Relaxed structures from a DFT study of cyclo[CCCHCHCH] adsorbed on Al-terminated γ-TiAl(110)

They can include metastable forms and reference structures, such as a clean host or a free molecule. Learned potentials proposed many of the starting structures, and made any amorphous part.

A slab (Al48C5H3Ti36), relaxed in rev-vdW-DF2 with the first 48 atoms held:
92
Lattice="12.1905 0 0 -4.0635 11.2331 0 0 0 25" pbc="T T F"
Al 0 1.404 6
Al 4.064 1.404 6
Al 8.127 1.404 6
Al 0 4.212 6
Al 4.064 4.212 6
Al 8.127 4.212 6
Al 0 7.021 6
Al 4.064 7.021 6
Al 8.127 7.021 6
Al 0 9.829 6
Al 4.064 9.829 6
Al 8.127 9.829 6
Ti 2.032 0 7.404
Ti 6.095 0 7.404
Ti 10.159 0 7.404
Ti 2.032 2.808 7.404
Ti 6.095 2.808 7.404
Ti 10.159 2.808 7.404
Ti -2.032 5.617 7.404
Ti 2.032 5.617 7.404
Ti 6.095 5.617 7.404
Ti -2.032 8.425 7.404
Ti 2.032 8.425 7.404
Ti 6.095 8.425 7.404
Al 0 1.404 8.808
Al 4.064 1.404 8.808
Al 8.127 1.404 8.808
Al 0 4.212 8.808
Al 4.064 4.212 8.808
Al 8.127 4.212 8.808
Al 0 7.021 8.808
Al 4.064 7.021 8.808
Al 8.127 7.021 8.808
Al 0 9.829 8.808
Al 4.064 9.829 8.808
Al 8.127 9.829 8.808
Ti 2.032 0 10.212
Ti 6.095 0 10.212
Ti 10.159 0 10.212
Ti 2.032 2.808 10.212
Ti 6.095 2.808 10.212
Ti 10.159 2.808 10.212
Ti -2.032 5.617 10.212
Ti 2.032 5.617 10.212
Ti 6.095 5.617 10.212
Ti -2.032 8.425 10.212
Ti 2.032 8.425 10.212
Ti 6.095 8.425 10.212
Al 0.017 1.393 11.617
Al 4.054 1.41 11.628
Al 8.141 1.432 11.64
Al 0.003 4.217 11.639
Al 4.042 4.228 11.64
Al -0.005 7.023 11.624
Al 4.054 7.018 11.633
Al 8.133 7 11.64
Al 0.009 9.831 11.63
Al 4.06 9.846 11.625
Al 8.135 9.807 11.627
Al 8.124 4.197 11.669
Ti -2.021 8.4 13.048
Ti 6.055 8.426 13.028
Ti 2.057 8.459 13.024
Ti -2.013 11.206 13.011
Ti 6.125 11.225 12.988
Ti 6.088 0.055 13.066
Ti 1.989 2.813 13.053
Ti 6.004 2.837 13.056
Ti 10.244 2.786 13.077
Ti 10.161 5.545 13.097
Ti 1.975 5.631 13.067
Ti 6.091 5.621 13.083
Al 0.091 1.34 14.346
Al 8.104 1.477 14.324
Al 0.044 7.067 14.325
Al 0.004 9.841 14.345
Al 8.127 9.819 14.339
Al 4.021 1.414 14.359
Al 4.006 4.237 14.37
Al 4.039 7.033 14.356
Al 8.095 7.065 14.359
Al 4.086 9.876 14.357
Al 7.95 4.298 14.515
Al 0.165 4.199 14.587
C 10.056 4.136 14.91
C 9.461 2.803 15.196
C -1.358 4.458 16.138
H -1.139 5.484 16.442
C 9.833 2.431 16.542
H 9.546 1.497 17.026
C 10.63 3.411 17.093
H -1.119 3.39 18.09

A slab (Al48C5H3Ti36), relaxed in rev-vdW-DF2 with the first 48 atoms held:
92
Lattice="12.1905 0 0 -4.0635 11.2331 0 0 0 25" pbc="T T F"
Al 0 1.404 6
Al 4.064 1.404 6
Al 8.127 1.404 6
Al 0 4.212 6
Al 4.064 4.212 6
Al 8.127 4.212 6
Al 0 7.021 6
Al 4.064 7.021 6
Al 8.127 7.021 6
Al 0 9.829 6
Al 4.064 9.829 6
Al 8.127 9.829 6
Ti 2.032 0 7.404
Ti 6.095 0 7.404
Ti 10.159 0 7.404
Ti 2.032 2.808 7.404
Ti 6.095 2.808 7.404
Ti 10.159 2.808 7.404
Ti -2.032 5.617 7.404
Ti 2.032 5.617 7.404
Ti 6.095 5.617 7.404
Ti -2.032 8.425 7.404
Ti 2.032 8.425 7.404
Ti 6.095 8.425 7.404
Al 0 1.404 8.808
Al 4.064 1.404 8.808
Al 8.127 1.404 8.808
Al 0 4.212 8.808
Al 4.064 4.212 8.808
Al 8.127 4.212 8.808
Al 0 7.021 8.808
Al 4.064 7.021 8.808
Al 8.127 7.021 8.808
Al 0 9.829 8.808
Al 4.064 9.829 8.808
Al 8.127 9.829 8.808
Ti 2.032 0 10.212
Ti 6.095 0 10.212
Ti 10.159 0 10.212
Ti 2.032 2.808 10.212
Ti 6.095 2.808 10.212
Ti 10.159 2.808 10.212
Ti -2.032 5.617 10.212
Ti 2.032 5.617 10.212
Ti 6.095 5.617 10.212
Ti -2.032 8.425 10.212
Ti 2.032 8.425 10.212
Ti 6.095 8.425 10.212
Al -0.002 1.41 11.643
Al 4.044 1.405 11.628
Al 8.149 1.403 11.625
Al 0.001 4.206 11.644
Al 4.043 4.212 11.627
Al 8.147 4.213 11.626
Al 0.005 7.026 11.634
Al 4.069 7.016 11.64
Al 8.117 7.008 11.638
Al 0.01 9.843 11.639
Al 4.058 9.833 11.64
Al 8.122 9.824 11.634
Ti 6.101 2.808 12.897
Ti -2.022 5.621 13.046
Ti 2.028 5.624 13.044
Ti -2.031 8.425 13.033
Ti 6.098 8.393 13.049
Ti 2.029 8.456 13.049
Ti -2.042 11.229 13.046
Ti 6.099 11.224 13.044
Ti 6.101 0.095 13.093
Ti 2.045 2.806 13.096
Ti 10.14 2.809 13.096
Ti 6.087 5.522 13.092
Al -0.006 1.398 14.359
Al 3.945 1.406 14.438
Al 8.252 1.403 14.438
Al 0.002 4.218 14.36
Al 3.94 4.21 14.437
Al 8.247 4.212 14.439
Al 0.006 7.032 14.355
Al 4.049 7.019 14.356
Al 8.133 7.008 14.354
Al -0.007 9.842 14.355
Al 4.077 9.83 14.354
Al 8.12 9.817 14.354
C 6.093 2.014 14.883
C 6.095 3.6 14.883
C 6.141 1.667 16.277
C 6.144 3.947 16.277
H 6.143 0.638 16.636
H 6.148 4.976 16.637
C 6.171 2.807 17.092
H 6.211 2.807 18.18

A slab (Al48C5H3Ti36), relaxed in rev-vdW-DF2 with the first 48 atoms held:
92
Lattice="12.1905 0 0 -4.0635 11.2331 0 0 0 25" pbc="T T F"
Al 0 1.404 6
Al 4.064 1.404 6
Al 8.127 1.404 6
Al 0 4.212 6
Al 4.064 4.212 6
Al 8.127 4.212 6
Al 0 7.021 6
Al 4.064 7.021 6
Al 8.127 7.021 6
Al 0 9.829 6
Al 4.064 9.829 6
Al 8.127 9.829 6
Ti 2.032 0 7.404
Ti 6.095 0 7.404
Ti 10.159 0 7.404
Ti 2.032 2.808 7.404
Ti 6.095 2.808 7.404
Ti 10.159 2.808 7.404
Ti -2.032 5.617 7.404
Ti 2.032 5.617 7.404
Ti 6.095 5.617 7.404
Ti -2.032 8.425 7.404
Ti 2.032 8.425 7.404
Ti 6.095 8.425 7.404
Al 0 1.404 8.808
Al 4.064 1.404 8.808
Al 8.127 1.404 8.808
Al 0 4.212 8.808
Al 4.064 4.212 8.808
Al 8.127 4.212 8.808
Al 0 7.021 8.808
Al 4.064 7.021 8.808
Al 8.127 7.021 8.808
Al 0 9.829 8.808
Al 4.064 9.829 8.808
Al 8.127 9.829 8.808
Ti 2.032 0 10.212
Ti 6.095 0 10.212
Ti 10.159 0 10.212
Ti 2.032 2.808 10.212
Ti 6.095 2.808 10.212
Ti 10.159 2.808 10.212
Ti -2.032 5.617 10.212
Ti 2.032 5.617 10.212
Ti 6.095 5.617 10.212
Ti -2.032 8.425 10.212
Ti 2.032 8.425 10.212
Ti 6.095 8.425 10.212
Al -0.01 1.392 11.638
Al 4.069 1.409 11.634
Al 8.132 1.399 11.64
Al -0.005 4.208 11.634
Al 4.074 4.227 11.639
Al 8.121 4.215 11.64
Al -0.003 7.027 11.644
Al 4.045 7.023 11.63
Al 8.149 7.018 11.624
Al 0 9.823 11.644
Al 4.043 9.828 11.628
Al 8.148 9.832 11.625
Ti 6.113 8.426 12.895
Ti 2.041 0.006 13.047
Ti 6.091 0.006 13.044
Ti 2.033 2.811 13.033
Ti 6.091 2.839 13.05
Ti 10.161 2.776 13.049
Ti -2.029 5.607 13.045
Ti 2.021 5.615 13.046
Ti 6.098 5.712 13.094
Ti -2.057 8.427 13.096
Ti 2.041 8.424 13.097
Ti 6.085 11.139 13.092
Al 0.006 1.393 14.352
Al 4.069 1.415 14.355
Al 8.111 1.403 14.357
Al -0.007 4.201 14.354
Al 4.056 4.227 14.357
Al 8.14 4.213 14.353
Al -0.009 7.015 14.359
Al 3.947 7.026 14.439
Al 8.253 7.018 14.441
Al -0.001 9.835 14.36
Al 3.942 9.826 14.438
Al 8.249 9.832 14.442
C 6.091 7.635 14.883
C 6.093 9.219 14.882
C 6.242 7.287 16.271
C 6.246 9.569 16.269
H 6.249 6.259 16.633
H 6.254 10.597 16.63
C 6.332 8.428 17.08
H 6.457 8.429 18.162

A slab (Al48C5H3Ti36), relaxed in rev-vdW-DF2 with the first 48 atoms held:
92
Lattice="12.1905 0 0 -4.0635 11.2331 0 0 0 25" pbc="T T F"
Al 0 1.404 6
Al 4.064 1.404 6
Al 8.127 1.404 6
Al 0 4.212 6
Al 4.064 4.212 6
Al 8.127 4.212 6
Al 0 7.021 6
Al 4.064 7.021 6
Al 8.127 7.021 6
Al 0 9.829 6
Al 4.064 9.829 6
Al 8.127 9.829 6
Ti 2.032 0 7.404
Ti 6.095 0 7.404
Ti 10.159 0 7.404
Ti 2.032 2.808 7.404
Ti 6.095 2.808 7.404
Ti 10.159 2.808 7.404
Ti -2.032 5.617 7.404
Ti 2.032 5.617 7.404
Ti 6.095 5.617 7.404
Ti -2.032 8.425 7.404
Ti 2.032 8.425 7.404
Ti 6.095 8.425 7.404
Al 0 1.404 8.808
Al 4.064 1.404 8.808
Al 8.127 1.404 8.808
Al 0 4.212 8.808
Al 4.064 4.212 8.808
Al 8.127 4.212 8.808
Al 0 7.021 8.808
Al 4.064 7.021 8.808
Al 8.127 7.021 8.808
Al 0 9.829 8.808
Al 4.064 9.829 8.808
Al 8.127 9.829 8.808
Ti 2.032 0 10.212
Ti 6.095 0 10.212
Ti 10.159 0 10.212
Ti 2.032 2.808 10.212
Ti 6.095 2.808 10.212
Ti 10.159 2.808 10.212
Ti -2.032 5.617 10.212
Ti 2.032 5.617 10.212
Ti 6.095 5.617 10.212
Ti -2.032 8.425 10.212
Ti 2.032 8.425 10.212
Ti 6.095 8.425 10.212
Al 0.003 1.407 11.632
Al 4.062 1.404 11.637
Al 8.124 1.401 11.627
Al 0.002 4.214 11.636
Al 4.061 4.21 11.633
Al 8.129 4.217 11.627
Al 0.001 7.008 11.624
Al 4.071 7.04 11.645
Al 8.121 7.044 11.646
Al 0 9.844 11.624
Al 4.07 9.807 11.645
Al 8.12 9.81 11.645
Ti 10.156 0.014 12.981
Ti 6.107 2.801 13.033
Ti 10.148 2.819 13.03
Ti 6.097 5.604 12.985
Ti -1.956 8.429 13.03
Ti 1.958 8.424 13.03
Ti 2.034 0.001 13.062
Ti 2.03 2.809 13.054
Ti -2.029 5.628 13.058
Ti 2.028 5.618 13.062
Ti 2.032 11.226 13.059
Ti 6.094 8.426 13.229
Al -0.032 1.41 14.356
Al 4.07 1.41 14.358
Al 8.15 1.402 14.362
Al -0.007 4.209 14.358
Al 4.093 4.209 14.357
Al 8.107 4.219 14.362
Al -0.001 7.009 14.365
Al 3.969 6.983 14.366
Al 8.224 6.986 14.37
Al 0.001 9.846 14.365
Al 3.967 9.866 14.37
Al 8.221 9.868 14.365
C 5.337 8.425 15.243
C 6.854 8.429 15.243
C 4.956 8.426 16.622
C 7.236 8.432 16.622
H 3.927 8.422 16.986
H 8.265 8.434 16.985
C 6.096 8.431 17.441
H 6.096 8.431 18.53
